Relaxed structures: Fm-3m BaF2(110) on Fddd Ag2SeO4(011)

2 cells of BaF2(110) on 1 of Ag2SeO4(011), with [001] along [100]; the film is strained by −3.2% and −4.8% in the plane and +3.8% along its normal. The learned potential PET-MAD placed the film on the substrate, for up to three pairs of terminations. DFT then relaxed up to 6 Å on each side of the interface, with the rest of the substrate held and the rest of the film rigid, and the same atoms of each slab alone.

The interface (24 Ag, 18 Ba, 36 F, 48 O and 12 Se atoms), relaxed in r2SCAN+rVV10:
138
Lattice="5.9573 0 0 0 8.2914 0 0 0 56" pbc="T T F"
O 0.469 3.708 6.52
O 0.989 7.856 6.518
Ag 2.938 0.35 7.029
Ag 4.484 4.503 7.035
O 4.939 1.056 7.591
O 2.476 5.207 7.581
Se 1.495 3.872 7.792
Se 5.93 8.019 7.799
O 2.473 2.545 7.947
O 4.957 6.689 7.966
O 0.647 4.029 9.22
O 0.832 8.184 9.22
Ag 4.545 2.665 9.317
Ag 2.879 6.81 9.317
Ag 1.508 1.816 10.379
Ag 5.94 5.958 10.381
O 3.529 0.468 10.527
O 3.917 4.615 10.526
O 5.404 1.95 11.716
O 2.043 6.096 11.716
Se 4.468 0.583 11.891
Se 2.979 4.729 11.891
O 2.043 3.361 12.066
O 5.404 7.507 12.066
O 3.532 0.706 13.264
O 3.914 4.852 13.264
Ag 0 3.542 13.367
Ag 1.489 7.688 13.367
Ag 2.979 2.66 14.464
Ag 4.468 6.806 14.464
O 0.936 1.351 14.567
O 0.554 5.497 14.567
O 5.022 2.841 15.765
O 2.425 6.987 15.765
Se 0 1.474 15.94
Se 1.489 5.619 15.94
O 5.022 0.106 16.115
O 2.425 4.252 16.115
O 0.936 1.597 17.313
O 0.554 5.742 17.313
Ag 2.979 0.287 17.416
Ag 4.468 4.433 17.416
Ag 1.489 3.551 18.513
Ag 0 7.697 18.513
O 3.532 2.241 18.616
O 3.914 6.387 18.616
O 5.404 3.732 19.814
O 2.043 7.878 19.814
Se 4.468 2.364 19.989
Se 2.979 6.51 19.989
O 5.404 0.997 20.164
O 2.043 5.143 20.164
O 3.532 2.487 21.362
O 3.914 6.633 21.362
Ag 1.489 1.178 21.465
Ag 0 5.324 21.465
Ag 4.468 0.296 22.562
Ag 2.979 4.441 22.562
O 0.936 3.132 22.665
O 0.554 7.278 22.665
O 2.425 0.477 23.863
O 5.022 4.623 23.863
Se 0 3.255 24.038
Se 1.489 7.401 24.038
O 5.022 1.888 24.213
O 2.425 6.033 24.213
O 0.935 3.378 25.407
O 0.554 7.526 25.406
Ag 2.961 2.068 25.521
Ag 4.486 6.213 25.526
O 3.643 4.088 26.553
O 3.815 8.24 26.557
Ag 0.149 1.152 26.657
Ag 1.349 5.295 26.65
Se 4.357 4.043 28.049
Se 3.089 8.196 28.047
O 2.084 1.213 28.213
O 5.23 2.639 28.245
O 5.378 5.34 28.213
O 2.195 6.802 28.225
O 3.225 4.093 29.236
O 4.211 8.217 29.244
Ag 1.043 3.473 29.526
Ag 0.444 7.62 29.523
Ba 3.75 1.736 31.348
F 5.334 3.81 31.327
F 2.113 7.956 31.331
Ba 3.699 5.883 31.351
F 2.186 3.771 31.572
F 5.267 7.917 31.57
F 2.329 1.709 33.623
F 5.128 1.729 33.616
F 2.32 5.875 33.618
F 5.12 5.855 33.623
Ba 0.725 3.794 33.675
Ba 0.766 7.941 33.676
Ba 3.723 1.72 35.915
F 2.165 3.794 35.919
F 5.272 3.791 35.938
Ba 3.725 5.865 35.916
F 2.177 7.937 35.938
F 5.284 7.94 35.919
F 2.296 1.721 38.188
F 5.151 1.719 38.187
Ba 0.746 3.793 38.188
F 2.296 5.867 38.188
F 5.151 5.865 38.187
Ba 0.746 7.939 38.188
Ba 3.724 1.72 40.446
F 2.173 3.792 40.446
F 5.275 3.794 40.447
Ba 3.724 5.866 40.446
F 2.173 7.938 40.446
F 5.275 7.939 40.447
F 2.296 1.721 42.706
F 5.151 1.719 42.705
Ba 0.746 3.793 42.705
F 2.296 5.867 42.706
F 5.151 5.865 42.705
Ba 0.746 7.939 42.705
Ba 3.724 1.718 44.957
F 2.165 3.791 44.983
F 5.287 3.791 44.983
Ba 3.724 5.863 44.957
F 2.165 7.936 44.983
F 5.287 7.936 44.983
F 2.314 1.715 47.227
F 5.137 1.716 47.225
F 2.314 5.861 47.227
F 5.137 5.861 47.225
Ba 0.746 3.788 47.289
Ba 0.746 7.934 47.289
Ba 3.725 1.712 49.385
Ba 3.725 5.857 49.385
F 2.254 3.784 49.467
F 5.198 3.784 49.467
F 2.254 7.929 49.467
F 5.198 7.93 49.467

The strained slab of Fm-3m BaF2(110) alone (18 Ba and 36 F atoms), relaxed in r2SCAN+rVV10:
54
Lattice="5.9573 0 0 0 8.2914 0 0 0 32" pbc="T T F"
F 2.253 3.786 6.981
F 5.197 3.786 6.979
F 2.253 7.932 6.981
F 5.197 7.932 6.979
Ba 3.724 1.714 7.061
Ba 3.724 5.859 7.061
F 2.313 1.718 9.22
F 5.137 1.718 9.22
Ba 0.745 3.79 9.158
F 2.313 5.863 9.22
F 5.137 5.863 9.22
Ba 0.745 7.936 9.158
Ba 3.723 1.719 11.489
F 2.163 3.792 11.464
F 5.285 3.792 11.464
Ba 3.723 5.865 11.489
F 2.163 7.938 11.464
F 5.285 7.938 11.464
F 2.296 1.723 13.742
F 5.151 1.721 13.741
Ba 0.745 3.795 13.742
F 2.296 5.868 13.742
F 5.151 5.867 13.741
Ba 0.745 7.941 13.742
Ba 3.723 1.722 16
F 2.172 3.794 16
F 5.274 3.796 16.001
Ba 3.723 5.868 16
F 2.172 7.94 16
F 5.274 7.941 16.001
F 2.296 1.723 18.259
F 5.151 1.721 18.259
Ba 0.745 3.795 18.259
F 2.296 5.868 18.259
F 5.151 5.867 18.259
Ba 0.745 7.941 18.259
Ba 3.724 1.72 20.51
F 2.164 3.792 20.537
F 5.286 3.793 20.537
Ba 3.724 5.865 20.51
F 2.164 7.938 20.537
F 5.286 7.938 20.537
F 2.313 1.717 22.781
F 5.136 1.718 22.779
Ba 0.745 3.79 22.843
F 2.313 5.863 22.781
F 5.136 5.863 22.779
Ba 0.745 7.936 22.843
Ba 3.724 1.713 24.939
Ba 3.724 5.859 24.939
F 2.253 3.786 25.021
F 5.197 3.786 25.021
F 2.253 7.931 25.021
F 5.197 7.932 25.021
